Relaxed structures from a DFT study of these cases:
- the reaction Ni(dmae)* + Cl* + Hdmae(g) → Ni(dmae)2* + HCl(g) (dmae = 2-dimethylaminoethoxide) at a top Ni atom (originally bonded to 5 Cl) on NiCl2(10-14)
- the reaction Ni(dmae)2* → Ni vacancy + Ni(dmae)2(g) (dmae = 2-dimethylaminoethoxide) at a top Ni atom (originally bonded to 5 Cl) on NiCl2(10-14)
- the reaction Ni* + 2 Cl* → Ni vacancy + NiCl2(g) at a top Ni atom (originally bonded to 5 Cl) on NiCl2(10-14)
- the reaction Ni* + 2 Cl* + 2 Hdmae(g) → Ni vacancy + Ni(dmae)2(g) + 2 HCl(g) (dmae = 2-dimethylaminoethoxide) at a top Ni atom (originally bonded to 5 Cl) on NiCl2(10-14)
- the etch reaction NiCl2(s) + 2 Hdmae(g) → Ni(dmae)2(g) + 2 HCl(g) (dmae = 2-dimethylaminoethoxide) of bulk NiCl2 (R-3m)
- a top Ni atom (originally bonded to 5 Cl) carrying 1 dmae (the surface has 1 Cl fewer; dmae = 2-dimethylaminoethoxide) on NiCl2(10-14)
- a top Ni atom (originally bonded to 5 Cl) carrying 2 dmae (the surface has 2 Cl fewer; dmae = 2-dimethylaminoethoxide) on NiCl2(10-14)

They can include metastable forms and reference structures, such as a clean host or a free molecule. Learned potentials proposed many of the starting structures, and made any amorphous part.

A slab (C8Cl46H20N2Ni24O2, net moment 48 μB), relaxed in r2SCAN+rVV10 with the first 18 atoms held:
102
Lattice="12.4831 0 0 -4.6805 11.5724 0 0 0 27.5" pbc="T T F"
Cl 9.55 1.821 6
Cl 6.689 3.749 6
Cl 3.828 5.678 6
Cl 0.968 7.607 6
Cl -1.893 9.536 6
Cl 7.73 11.464 6
Cl 4.924 1.132 6.312
Cl 2.064 3.06 6.312
Cl -0.797 4.989 6.312
Cl 8.825 6.918 6.312
Cl 5.965 8.847 6.312
Cl 3.104 10.775 6.312
Ni 7.295 1.563 6.384
Ni 4.435 3.492 6.384
Ni 1.574 5.42 6.384
Ni -1.287 7.349 6.384
Ni 8.336 9.278 6.384
Ni 5.475 11.207 6.384
Ni 4.863 1.05 8.704
Cl 7.22 1.462 8.691
Ni 1.995 2.983 8.731
Cl 4.352 3.394 8.702
Ni -0.864 4.891 8.742
Cl 1.494 5.321 8.712
Cl 6.415 6.422 8.744
Ni 8.774 6.823 8.718
Cl -1.349 7.236 8.709
Ni 5.912 8.758 8.702
Cl 8.276 9.166 8.7
Ni 3.051 10.694 8.709
Cl 5.411 11.099 8.692
Cl 2.506 0.648 8.754
Cl -0.334 2.576 8.785
Cl 9.275 4.508 8.767
Cl 3.548 8.356 8.774
Cl 0.697 10.28 8.773
Cl 9.714 2.063 11.042
Ni 2.478 0.593 11.12
Cl 4.842 1.013 11.068
Cl 1.942 2.928 11.146
Ni 6.383 6.372 11.111
Cl 8.746 6.754 11.112
Cl 5.89 8.724 11.065
Cl 3.031 10.663 11.089
Ni -0.415 2.459 11.212
Ni 9.177 4.392 11.184
Cl -0.93 4.807 11.175
Ni 3.552 8.344 11.159
Ni 0.688 10.274 11.158
Cl 0.151 0.147 11.27
Cl 6.817 4.044 11.256
Cl 4 5.995 11.278
Cl 1.19 7.925 11.319
Cl -1.657 9.811 11.258
O -0.673 2.252 13.25
O 9.076 4.108 13.199
Ni 9.706 2.028 13.312
Cl 6.429 6.475 13.448
Cl 2.587 0.634 13.461
Ni 4.114 6.038 13.599
Ni 1.254 8.015 13.639
Cl 3.609 8.405 13.578
Ni -1.668 9.892 13.579
Cl 0.721 10.331 13.58
Ni 0.067 0.344 13.71
H 0.31 4.033 13.684
Ni 7.055 4.039 13.713
Cl 7.482 1.743 13.808
Cl 5.592 11.416 13.802
H 9.077 6.048 13.925
H -1.854 5.246 13.997
C 9.559 5.083 14.12
C -0.196 3.214 14.195
Cl 4.723 3.916 14.231
Cl -0.978 7.772 14.208
Cl -3.875 9.674 14.166
Cl 1.897 5.882 14.262
H -1.049 3.639 14.722
H 1.759 2.531 14.819
C 0.75 2.608 15.221
C 9.232 4.593 15.517
N 0.312 1.247 15.62
H 9.646 3.589 15.647
N 7.762 4.487 15.706
H 7.622 6.602 15.719
H 10.743 1.734 15.777
H 2.294 0.63 15.99
H 0.793 3.266 16.1
H 7.789 2.454 16.268
H 9.676 5.24 16.284
H 6.171 5.745 16.27
C 7.26 5.749 16.286
C 11.54 1.308 16.382
C 1.33 0.635 16.491
H 11.234 0.3 16.654
C 7.431 3.406 16.652
H -3.643 11.183 16.715
H 6.348 3.352 16.753
H 11.676 1.915 17.287
H 7.608 5.836 17.322
H 1.418 1.206 17.424
H 7.877 3.61 17.633

A slab (C8Cl46H20N2Ni24O2, net moment 48 μB), relaxed in r2SCAN+rVV10 with the first 18 atoms held:
102
Lattice="12.4831 0 0 -4.6805 11.5724 0 0 0 27.5" pbc="T T F"
Cl 9.55 1.821 6
Cl 6.689 3.749 6
Cl 3.828 5.678 6
Cl 0.968 7.607 6
Cl -1.893 9.536 6
Cl 7.73 11.464 6
Cl 4.924 1.132 6.312
Cl 2.064 3.06 6.312
Cl -0.797 4.989 6.312
Cl 8.825 6.918 6.312
Cl 5.965 8.847 6.312
Cl 3.104 10.775 6.312
Ni 7.295 1.563 6.384
Ni 4.435 3.492 6.384
Ni 1.574 5.42 6.384
Ni -1.287 7.349 6.384
Ni 8.336 9.278 6.384
Ni 5.475 11.207 6.384
Cl 2.497 0.638 8.747
Ni 4.851 1.033 8.707
Cl 7.21 1.448 8.697
Ni 1.993 2.967 8.733
Cl 4.355 3.376 8.707
Cl 9.285 4.523 8.746
Ni -0.843 4.891 8.724
Cl 1.512 5.311 8.703
Ni 8.776 6.846 8.716
Cl -1.344 7.241 8.699
Ni 5.91 8.763 8.724
Cl 8.264 9.183 8.697
Cl 0.683 10.267 8.743
Ni 3.037 10.68 8.709
Cl 5.394 11.097 8.701
Cl -0.34 2.569 8.775
Cl 6.423 6.436 8.776
Cl 3.558 8.35 8.767
Ni 2.43 0.558 11.123
Cl 4.815 0.955 11.087
Cl 9.69 2.131 11.083
Cl 1.935 2.895 11.142
Ni 9.267 4.479 11.124
Cl -0.864 4.824 11.119
Cl 8.75 6.811 11.101
Cl 5.869 8.712 11.116
Ni 0.624 10.198 11.122
Cl 2.976 10.616 11.096
Cl 0.094 0.132 11.242
Ni -0.423 2.455 11.212
Cl 6.915 4.064 11.229
Cl 4.046 5.966 11.226
Ni 6.409 6.392 11.172
Cl 1.166 7.86 11.198
Ni 3.527 8.3 11.157
Cl -1.727 9.779 11.179
O -0.709 2.204 13.226
Ni 9.677 2.091 13.378
Cl 2.476 0.554 13.466
Cl 9.342 4.49 13.52
Ni 4.067 5.905 13.54
Ni 1.102 7.803 13.514
Ni -1.823 9.735 13.497
H 7.416 0.219 13.624
Ni 6.996 3.955 13.563
Cl 6.396 6.348 13.595
Cl 3.485 8.275 13.571
Cl 0.55 10.113 13.555
Ni -0.045 0.287 13.699
Cl 5.434 11.425 13.727
H 5.995 1.23 13.894
O 7.793 2.224 13.88
Cl 4.691 3.713 13.938
Cl -1.164 7.527 13.915
Cl 1.815 5.669 14.016
H 0.943 3.055 14.13
Cl 8.468 9.611 14.121
C 7.035 1.069 14.194
C -0.144 3.024 14.248
H -0.518 4.048 14.173
H 4.59 1.343 15.513
H 10.851 2.346 15.631
C -0.539 2.416 15.579
C 7.134 0.763 15.677
N 0.014 1.04 15.707
H 1.981 1.826 15.724
H 8.193 0.807 15.948
H 2.115 11.3 15.867
H 1.838 0.141 16.25
H 10.665 0.14 16.232
C 1.37 1.124 16.284
H -0.21 3.04 16.419
C 4.988 1.411 16.525
N 6.405 1.723 16.493
C 11.675 0.228 16.623
H 7.429 10.803 16.691
H 4.79 0.451 17.041
H 4.447 2.205 17.045
H 1.304 1.457 17.327
H 11.654 0.684 17.62
C 6.938 1.798 17.839
H 7.987 2.097 17.806
H 6.869 0.834 18.377
H 6.386 2.545 18.413

A slab (C8Cl46H20N2Ni24O2, net moment 48 μB), relaxed in r2SCAN+rVV10 with the first 18 atoms held:
102
Lattice="12.4831 0 0 -4.6805 11.5724 0 0 0 27.5" pbc="T T F"
Cl 9.55 1.821 6
Cl 6.689 3.749 6
Cl 3.828 5.678 6
Cl 0.968 7.607 6
Cl -1.893 9.536 6
Cl 7.73 11.464 6
Cl 4.924 1.132 6.312
Cl 2.064 3.06 6.312
Cl -0.797 4.989 6.312
Cl 8.825 6.918 6.312
Cl 5.965 8.847 6.312
Cl 3.104 10.775 6.312
Ni 7.295 1.563 6.384
Ni 4.435 3.492 6.384
Ni 1.574 5.42 6.384
Ni -1.287 7.349 6.384
Ni 8.336 9.278 6.384
Ni 5.475 11.207 6.384
Ni 4.87 1.056 8.72
Cl 7.229 1.463 8.702
Ni 1.997 2.98 8.722
Cl 4.366 3.394 8.701
Ni -0.848 4.898 8.726
Cl 1.512 5.324 8.7
Ni 8.77 6.823 8.713
Cl -1.352 7.244 8.699
Ni 5.909 8.76 8.712
Cl 8.265 9.172 8.695
Ni 3.047 10.694 8.712
Cl 5.403 11.102 8.7
Cl 2.522 0.651 8.767
Cl -0.349 2.58 8.784
Cl 9.283 4.488 8.78
Cl 6.41 6.421 8.783
Cl 3.551 8.352 8.768
Cl 0.694 10.289 8.779
Cl 4.84 1.012 11.108
Cl 1.977 2.936 11.107
Cl -0.857 4.862 11.113
Cl 8.744 6.805 11.077
Ni 3.527 8.311 11.143
Cl 5.877 8.719 11.097
Cl 3.011 10.645 11.095
Cl 0.135 0.169 11.187
Ni 2.477 0.615 11.154
Ni -0.402 2.508 11.209
Ni 9.274 4.444 11.168
Ni 6.41 6.39 11.172
Cl -1.686 9.846 11.24
Ni 0.663 10.26 11.167
Cl 6.904 4.052 11.313
Cl 4.04 5.967 11.297
Cl 1.162 7.904 11.282
Cl 9.744 2.119 11.386
O -0.412 2.318 13.212
Ni 0.014 0.315 13.502
Cl 9.33 4.634 13.495
Cl 3.539 8.335 13.519
Cl 2.459 0.631 13.563
Ni 7.011 4.088 13.644
Ni 4.098 5.998 13.628
Cl 6.433 6.443 13.592
Ni 1.162 7.958 13.611
Ni -1.766 9.856 13.556
Cl 0.65 10.28 13.591
H 4.319 11.073 13.605
Ni 10.135 2.288 13.931
H 1.366 3.186 13.857
H -0.055 4.236 13.85
Cl -1.095 7.684 14.043
Cl 8.467 9.649 13.967
H 5.662 9.992 13.973
C 0.293 3.22 14.057
Cl 4.73 3.833 14.106
O 10.738 0.412 14.217
Cl 1.893 5.888 14.344
C 5.15 10.902 14.299
Cl 7.78 2.084 14.442
C 0.014 2.823 15.488
H -1.397 5.018 15.472
H 6.345 8.746 15.483
H 0.32 1.783 15.64
H 3.701 10.044 15.627
C 4.568 10.727 15.693
N 11.043 2.919 15.777
H 8.853 0.118 16.021
H 0.587 3.444 16.188
C 10.732 4.297 16.204
H 9.654 4.408 16.313
C 5.902 8.875 16.468
H 10.924 0.984 16.608
H 5.033 8.193 16.554
N 5.525 10.26 16.689
C 10.69 2.011 16.882
H 9.622 2.103 17.079
H -1.267 4.498 17.167
H 6.647 8.577 17.208
H 11.242 2.287 17.789
C 4.972 10.409 18.023
H 4.057 9.806 18.167
H 4.718 11.454 18.211
H 5.707 10.092 18.764

A slab (C8Cl46H20N2Ni24O2, net moment 46 μB), relaxed in r2SCAN+rVV10 with the first 18 atoms held:
102
Lattice="12.4831 0 0 -4.6805 11.5724 0 0 0 27.5" pbc="T T F"
Cl 9.55 1.821 6
Cl 6.689 3.749 6
Cl 3.828 5.678 6
Cl 0.968 7.607 6
Cl -1.893 9.536 6
Cl 7.73 11.464 6
Cl 4.924 1.132 6.312
Cl 2.064 3.06 6.312
Cl -0.797 4.989 6.312
Cl 8.825 6.918 6.312
Cl 5.965 8.847 6.312
Cl 3.104 10.775 6.312
Ni 7.295 1.563 6.384
Ni 4.435 3.492 6.384
Ni 1.574 5.42 6.384
Ni -1.287 7.349 6.384
Ni 8.336 9.278 6.384
Ni 5.475 11.207 6.384
Ni 4.862 1.053 8.726
Cl 7.216 1.454 8.701
Cl -0.32 2.582 8.722
Ni 2.012 2.988 8.721
Cl 4.368 3.393 8.702
Cl 9.264 4.501 8.742
Ni -0.871 4.902 8.712
Cl 1.498 5.327 8.703
Cl 6.411 6.408 8.746
Ni 8.766 6.811 8.722
Cl -1.362 7.246 8.702
Ni 5.905 8.745 8.707
Cl 8.264 9.156 8.708
Ni 3.05 10.689 8.717
Cl 5.407 11.084 8.696
Cl 2.512 0.655 8.787
Cl 3.542 8.349 8.761
Cl 0.695 10.292 8.774
Cl 9.768 2.054 10.993
Cl 4.818 1.001 11.126
Ni -0.401 2.523 11.097
Cl 1.966 2.942 11.122
Cl -0.933 4.849 11.098
Ni 6.374 6.324 11.116
Cl 8.726 6.704 11.126
Ni 3.524 8.298 11.141
Cl 5.862 8.682 11.083
Cl 3.018 10.625 11.11
Ni 2.455 0.616 11.183
Ni 9.191 4.334 11.162
Cl 3.994 5.947 11.221
Cl 1.156 7.901 11.239
Cl -1.684 9.843 11.193
Ni 0.668 10.257 11.158
Cl 0.122 0.224 11.274
Cl 6.83 3.986 11.255
O 9.091 3.971 13.194
Ni 9.737 2.035 13.41
Cl -0.498 2.619 13.499
Ni 4.037 5.886 13.536
Cl 6.38 6.375 13.463
Ni -1.788 9.794 13.487
Cl 2.425 0.537 13.637
Ni 1.152 7.866 13.551
Cl 3.517 8.267 13.583
Cl 0.633 10.216 13.581
Ni -0.038 0.219 13.712
O 10.423 0.236 13.697
Ni 7.063 3.934 13.695
Cl 8.41 9.462 13.658
Cl 7.556 1.608 13.775
Cl 1.762 5.677 14.009
H 9.244 5.872 13.981
H -1.752 4.923 14.057
Cl -1.105 7.662 14.057
Cl 4.723 3.788 14.18
C 9.646 4.868 14.157
H 5.664 10.142 14.878
C 5.376 11.202 14.916
H 4.291 11.242 15.063
C 9.267 4.352 15.528
H 9.634 3.324 15.62
N 7.79 4.323 15.694
H 7.748 6.439 15.684
N 12.239 0.28 15.86
H 10.471 1.394 16.038
H 0.041 2.367 16.009
C 10.765 0.341 16.056
H 6.261 5.657 16.248
H 7.566 9.766 16.181
H 1.487 1.392 16.288
H 7.701 2.294 16.251
H 9.732 4.947 16.324
C 7.349 5.61 16.263
H -3.34 10.541 16.305
C 0.414 1.453 16.464
C 8.085 10.652 16.533
C 7.387 3.261 16.633
H 6.301 3.265 16.72
H 5.817 11.506 17.04
H 7.703 5.69 17.299
H 0.226 1.479 17.545
H 7.832 3.439 17.621
H 7.955 10.754 17.618

A slab (C8Cl46H20N2Ni24O2, net moment 48 μB), relaxed in r2SCAN+rVV10 with the first 18 atoms held:
102
Lattice="12.4831 0 0 -4.6805 11.5724 0 0 0 27.5" pbc="T T F"
Cl 9.55 1.821 6
Cl 6.689 3.749 6
Cl 3.828 5.678 6
Cl 0.968 7.607 6
Cl -1.893 9.536 6
Cl 7.73 11.464 6
Cl 4.924 1.132 6.312
Cl 2.064 3.06 6.312
Cl -0.797 4.989 6.312
Cl 8.825 6.918 6.312
Cl 5.965 8.847 6.312
Cl 3.104 10.775 6.312
Ni 7.295 1.563 6.384
Ni 4.435 3.492 6.384
Ni 1.574 5.42 6.384
Ni -1.287 7.349 6.384
Ni 8.336 9.278 6.384
Ni 5.475 11.207 6.384
Ni 4.864 1.054 8.727
Cl 7.221 1.455 8.7
Cl -0.325 2.581 8.736
Ni 2.015 2.988 8.724
Cl 4.369 3.394 8.7
Ni -0.872 4.902 8.715
Cl 1.496 5.326 8.703
Cl 6.412 6.412 8.743
Ni 8.765 6.813 8.722
Cl -1.363 7.244 8.703
Ni 5.905 8.747 8.708
Cl 8.265 9.158 8.706
Ni 3.051 10.689 8.716
Cl 5.408 11.089 8.696
Cl 2.516 0.658 8.786
Cl 9.265 4.497 8.752
Cl 3.544 8.351 8.759
Cl 0.698 10.294 8.772
Cl 9.765 2.04 11.045
Cl 4.825 1.003 11.123
Ni -0.379 2.527 11.111
Cl 1.978 2.947 11.121
Cl -0.936 4.845 11.103
Ni 6.371 6.331 11.115
Cl 8.725 6.718 11.121
Ni 3.526 8.301 11.141
Cl 5.863 8.688 11.082
Cl 3.021 10.629 11.108
Ni 2.465 0.616 11.186
Cl 6.822 3.995 11.241
Ni 9.18 4.36 11.172
Cl 3.993 5.954 11.22
Cl 1.159 7.902 11.236
Cl -1.679 9.843 11.19
Ni 0.671 10.257 11.157
Cl 0.134 0.226 11.268
O 9.057 4.014 13.182
Ni 9.707 1.987 13.33
Cl -0.46 2.611 13.503
Ni 4.037 5.895 13.537
Cl 6.381 6.383 13.461
Ni -1.779 9.792 13.485
Cl 2.438 0.534 13.635
Ni 1.155 7.871 13.55
Cl 3.52 8.273 13.58
Cl 0.641 10.217 13.578
Ni -0.028 0.21 13.717
O 10.453 0.169 13.692
Ni 7.051 3.944 13.693
Cl 8.425 9.454 13.658
Cl 7.491 1.612 13.77
H -1.762 4.919 14.044
Cl 1.763 5.685 14.009
H 9.252 5.898 14.009
Cl -1.096 7.662 14.059
Cl 4.712 3.8 14.184
C 9.635 4.882 14.153
H 5.682 10.089 14.904
C 5.396 11.15 14.912
H 4.308 11.195 15.05
C 9.263 4.339 15.516
H 9.619 3.305 15.588
N 7.787 4.321 15.692
H 7.758 6.437 15.68
N 12.245 0.267 15.864
H 10.465 1.362 16.022
H 0.021 2.357 16.02
C 10.769 0.311 16.05
H 7.59 9.753 16.184
H 1.478 1.399 16.298
H 7.688 2.292 16.251
H 9.74 4.91 16.322
C 7.36 5.612 16.264
H 6.272 5.666 16.259
H -3.323 10.543 16.314
C 0.404 1.446 16.473
C 8.099 10.644 16.539
C 7.382 3.263 16.634
H 6.296 3.272 16.724
H 5.821 11.485 17.038
H 7.724 5.692 17.296
H 0.215 1.466 17.554
H 7.831 3.439 17.619
H 7.966 10.743 17.623

A slab (C8Cl46H20N2Ni24O2, net moment 48 μB), relaxed in r2SCAN+rVV10 with the first 18 atoms held:
102
Lattice="12.4831 0 0 -4.6805 11.5724 0 0 0 27.5" pbc="T T F"
Cl 9.55 1.821 6
Cl 6.689 3.749 6
Cl 3.828 5.678 6
Cl 0.968 7.607 6
Cl -1.893 9.536 6
Cl 7.73 11.464 6
Cl 4.924 1.132 6.312
Cl 2.064 3.06 6.312
Cl -0.797 4.989 6.312
Cl 8.825 6.918 6.312
Cl 5.965 8.847 6.312
Cl 3.104 10.775 6.312
Ni 7.295 1.563 6.384
Ni 4.435 3.492 6.384
Ni 1.574 5.42 6.384
Ni -1.287 7.349 6.384
Ni 8.336 9.278 6.384
Ni 5.475 11.207 6.384
Cl 2.506 0.645 8.744
Ni 4.862 1.049 8.703
Cl 7.22 1.461 8.692
Ni 1.994 2.98 8.725
Cl 4.352 3.392 8.701
Ni -0.862 4.891 8.748
Cl 1.493 5.321 8.711
Cl 6.419 6.421 8.741
Ni 8.776 6.823 8.723
Cl -1.349 7.235 8.711
Ni 5.912 8.758 8.703
Cl 8.275 9.164 8.701
Ni 3.05 10.694 8.708
Cl 5.41 11.098 8.692
Cl -0.338 2.576 8.781
Cl 9.278 4.509 8.776
Cl 3.549 8.356 8.764
Cl 0.696 10.282 8.764
Ni 2.468 0.587 11.11
Cl 4.834 1.008 11.07
Cl 9.717 2.066 11.051
Cl 1.943 2.923 11.129
Ni 6.38 6.363 11.107
Cl 8.742 6.754 11.124
Ni 3.543 8.335 11.147
Cl 5.882 8.715 11.068
Ni 0.678 10.269 11.147
Cl 3.024 10.655 11.09
Ni -0.409 2.453 11.204
Ni 9.187 4.395 11.196
Cl -0.922 4.803 11.189
Cl 3.997 5.987 11.244
Cl -1.668 9.808 11.244
Cl 0.142 0.131 11.25
Cl 6.828 4.037 11.252
Cl 1.18 7.922 11.28
O -0.658 2.223 13.227
O 9.073 4.09 13.215
Ni 9.7 2.041 13.324
Cl 2.537 0.642 13.448
Cl 6.405 6.453 13.444
Ni 4.075 6.002 13.563
Ni 1.219 7.977 13.598
Cl 3.574 8.365 13.574
Ni -1.682 9.886 13.562
Cl 0.697 10.31 13.573
Ni 0.054 0.3 13.697
Ni 7.033 4.03 13.703
Cl 7.467 1.735 13.802
Cl 5.565 11.418 13.785
H 1.073 3.004 14.046
H 9.138 6.006 13.992
H -1.834 5.126 14.1
Cl 1.833 5.814 14.135
C -0.009 3.012 14.219
Cl 4.692 3.887 14.193
H -0.324 4.054 14.163
C 9.567 5.014 14.178
Cl -1.012 7.745 14.152
Cl -3.878 9.648 14.172
C -0.35 2.422 15.573
C 9.178 4.502 15.551
N 0.197 1.051 15.713
H 2.167 1.833 15.72
H 11.048 2.336 15.657
H 9.534 3.476 15.656
N 7.703 4.465 15.708
H 7.65 6.584 15.706
H 2.022 0.146 16.241
H 6.16 5.792 16.245
H 10.845 0.171 16.263
C 1.557 1.13 16.28
H 7.626 2.436 16.273
H 9.638 5.101 16.348
C 7.247 5.75 16.273
H 0.001 3.064 16.392
C 11.86 0.254 16.644
C 7.304 3.403 16.65
H 6.218 3.401 16.731
H 7.607 10.827 16.716
H 1.495 1.461 17.324
H 7.586 5.829 17.314
H 11.854 0.719 17.637
H 7.742 3.588 17.639

A slab (C8Cl46H20N2Ni24O2, net moment 48 μB), relaxed in r2SCAN+rVV10 with the first 18 atoms held:
102
Lattice="12.4831 0 0 -4.6805 11.5724 0 0 0 27.5" pbc="T T F"
Cl 9.55 1.821 6
Cl 6.689 3.749 6
Cl 3.828 5.678 6
Cl 0.968 7.607 6
Cl -1.893 9.536 6
Cl 7.73 11.464 6
Cl 4.924 1.132 6.312
Cl 2.064 3.06 6.312
Cl -0.797 4.989 6.312
Cl 8.825 6.918 6.312
Cl 5.965 8.847 6.312
Cl 3.104 10.775 6.312
Ni 7.295 1.563 6.384
Ni 4.435 3.492 6.384
Ni 1.574 5.42 6.384
Ni -1.287 7.349 6.384
Ni 8.336 9.278 6.384
Ni 5.475 11.207 6.384
Cl 2.506 0.643 8.741
Ni 4.862 1.049 8.703
Cl 7.22 1.461 8.692
Ni 1.994 2.979 8.724
Cl 4.352 3.392 8.701
Ni -0.864 4.892 8.749
Cl 1.492 5.319 8.711
Cl 6.419 6.421 8.742
Ni 8.776 6.823 8.724
Cl -1.349 7.236 8.711
Ni 5.911 8.757 8.702
Cl 8.274 9.164 8.701
Ni 3.049 10.694 8.708
Cl 5.409 11.098 8.692
Cl -0.339 2.577 8.78
Cl 9.277 4.508 8.779
Cl 3.548 8.357 8.764
Cl 0.695 10.281 8.763
Cl 9.713 2.063 11.049
Ni 2.466 0.584 11.107
Cl 4.832 1.005 11.069
Cl 1.94 2.919 11.126
Ni 6.379 6.362 11.108
Cl 8.741 6.751 11.126
Ni 3.543 8.335 11.147
Cl 5.882 8.714 11.068
Ni 0.678 10.267 11.146
Cl 3.023 10.655 11.09
Cl 0.141 0.125 11.249
Ni -0.412 2.448 11.201
Cl 6.825 4.034 11.248
Ni 9.186 4.394 11.2
Cl -0.924 4.8 11.191
Cl 3.995 5.987 11.243
Cl -1.668 9.806 11.242
Cl 1.18 7.921 11.279
O -0.658 2.216 13.222
O 9.065 4.081 13.22
Ni 9.694 2.035 13.32
Cl 2.535 0.637 13.444
Cl 6.402 6.449 13.445
Ni 4.072 6.001 13.561
Ni 1.216 7.974 13.596
Cl 3.572 8.364 13.573
Ni -1.685 9.882 13.56
Cl 0.694 10.305 13.572
Ni 0.054 0.299 13.698
Ni 7.022 4.024 13.698
Cl 7.461 1.727 13.793
Cl 5.562 11.419 13.79
H 1.082 2.996 14.022
H 9.137 5.988 14.016
H -0.308 4.056 14.136
H -1.842 5.097 14.127
Cl 1.832 5.815 14.14
Cl -1.017 7.737 14.141
C 0.001 3.012 14.202
Cl 4.681 3.881 14.183
C 9.557 4.992 14.197
Cl -3.878 9.648 14.179
C -0.336 2.438 15.564
C 9.154 4.468 15.561
N 0.198 1.062 15.71
H 2.175 1.827 15.714
H 11.062 2.365 15.656
H 9.497 3.435 15.655
N 7.679 4.445 15.711
H 7.645 6.564 15.712
H 2.015 0.143 16.243
H 6.145 5.785 16.244
H 10.838 0.203 16.267
C 1.559 1.131 16.277
H 7.577 2.415 16.269
C 7.233 5.733 16.277
H 0.029 3.083 16.374
H 9.616 5.051 16.369
C 11.853 0.278 16.646
C 7.265 3.385 16.648
H 6.179 3.395 16.726
H 7.591 10.847 16.722
H 1.501 1.467 17.32
H 7.568 5.807 17.318
H 11.854 0.748 17.637
H 7.702 3.563 17.638

A molecule (C8H20N2NiO2), relaxed in r2SCAN+rVV10:
33
C8H20N2NiO2
Ni 0.057 -0.111 0.062
O 1.581 0.862 0.371
C 1.398 1.764 1.413
C 0.524 1.103 2.459
N -0.638 0.504 1.743
C -1.25 -0.57 2.542
C -1.663 1.523 1.446
H 0.931 2.71 1.076
H 2.362 2.041 1.865
H 0.174 1.774 3.255
H 1.077 0.275 2.906
H -2.058 -1.011 1.966
H -0.501 -1.333 2.743
H -1.625 -0.165 3.49
H -2.446 1.053 0.855
H -2.081 1.922 2.379
H -1.218 2.336 0.875
O -1.473 -1.07 -0.255
C -1.563 -1.445 -1.591
C -0.17 -1.787 -2.077
N 0.729 -0.679 -1.645
C 2.129 -1.129 -1.595
C 0.629 0.475 -2.56
H -2.216 -2.323 -1.708
H -1.999 -0.649 -2.226
H -0.088 -1.941 -3.162
H 0.171 -2.686 -1.562
H 2.458 -1.444 -2.592
H 2.209 -1.965 -0.903
H 2.742 -0.309 -1.229
H 1.237 1.281 -2.155
H 0.986 0.196 -3.56
H -0.407 0.802 -2.626

A molecule (C8H20N2NiO2, net moment 2 μB), relaxed in r2SCAN+rVV10:
33
C8H20N2NiO2
Ni -0.009 -0.095 -0.03
O -1.806 0.154 0.25
C -2.237 -0.079 1.552
C -1.325 -1.093 2.243
N 0.08 -0.745 1.971
C 0.524 0.404 2.764
C 0.984 -1.874 2.179
H -3.263 -0.477 1.564
H -2.266 0.859 2.133
H -1.499 -2.076 1.799
H -1.517 -1.162 3.325
H -0.137 1.251 2.59
H 1.531 0.676 2.449
H 0.525 0.167 3.838
H 0.999 -2.187 3.233
H 0.66 -2.714 1.565
H 1.985 -1.581 1.867
O 1.817 -0.015 -0.205
C 2.27 0.468 -1.429
C 1.246 0.185 -2.528
N -0.099 0.533 -2.038
C -0.316 1.981 -2.015
C -1.157 -0.119 -2.807
H 3.22 -0.008 -1.714
H 2.475 1.551 -1.375
H 1.241 -0.889 -2.729
H 1.479 0.713 -3.465
H 0.46 2.462 -1.422
H -1.283 2.18 -1.554
H -0.298 2.4 -3.032
H -1.168 0.229 -3.849
H -1.001 -1.197 -2.795
H -2.115 0.098 -2.335
